Relaxed point defects in Co8Ni3 (C2/m)

Each is one defect in a periodic cell, named by the atoms that it adds and removes. Nearby atoms may have rearranged, and its site needn't be the most stable one. Unless it was free, the lattice is the bulk crystal's, which may come from another functional.

One interstitial Ne atom (Co48NeNi18, net moment 101 μB), relaxed in r2SCAN with the lattice free:
67
Lattice="7.8273 3.5775 -0.0237 -3.903 8.9207 0.0103 -10.2465 3.5584 8.661" pbc="T T T"
Ni 7.701 3.594 0.033
Ni 3.954 5.318 0.013
Ni -0.015 7.136 -0.002
Ni 0.093 10.971 0.322
Co 1.538 1.819 0.752
Co 1.537 5.353 0.781
Co 5.461 7.153 0.773
Co 1.538 8.91 0.84
Co 5.509 3.665 0.856
Co -2.426 7.027 0.861
Co -0.831 8.929 1.512
Co -0.783 1.836 1.586
Co 3.038 3.674 1.606
Co -0.823 5.336 1.565
Co 3.099 7.124 1.574
Co 3.073 10.683 1.581
Co 0.747 3.588 2.343
Co -3.128 8.926 2.345
Co -3.147 1.813 2.402
Co -3.19 5.298 2.377
Co 0.75 7.123 2.35
Co 0.797 10.712 2.471
Ni 2.309 5.386 3.149
Ni -1.589 7.111 3.12
Ni -1.58 10.737 3.088
Ni -1.587 3.566 3.168
Ni -5.501 5.327 3.221
Ni -5.428 8.959 3.161
Co -0.085 8.9 3.752
Co -3.947 3.55 3.947
Co -0.045 5.359 3.909
Co -3.892 7.136 3.939
Co -7.818 8.943 3.9
Co -3.885 10.706 3.929
Co -6.28 3.531 4.74
Co -2.381 5.349 4.676
Co -6.187 7.238 4.686
Co -2.351 8.927 4.686
Co -6.228 10.666 4.721
Co -2.389 12.527 4.656
Ni -8.601 10.608 5.437
Ni -0.886 10.828 5.425
Ni -4.708 5.329 5.53
Ni -0.83 7.126 5.452
Ni -4.666 8.925 5.508
Ni -4.672 12.48 5.47
Co -7.18 5.626 5.855
Co -6.967 12.409 6.182
Co -3.151 14.275 6.249
Co -3.154 7.131 6.289
Co -7.038 8.883 6.286
Co -3.158 10.727 6.276
Co -1.626 8.938 7.041
Co -5.647 14.168 6.995
Co -5.476 7.14 7.11
Co -9.459 8.93 7.069
Co -5.484 10.68 7.081
Co -9.009 12.21 7.051
Ne -6.748 4.424 7.416
Co -7.894 7.152 7.85
Co -3.995 12.506 7.85
Co -3.96 8.932 7.863
Co -7.81 10.545 7.905
Co -7.907 14.262 7.9
Co -12.191 12.146 7.971
Ni -10.256 7.155 8.639
Ni -6.392 12.443 8.634
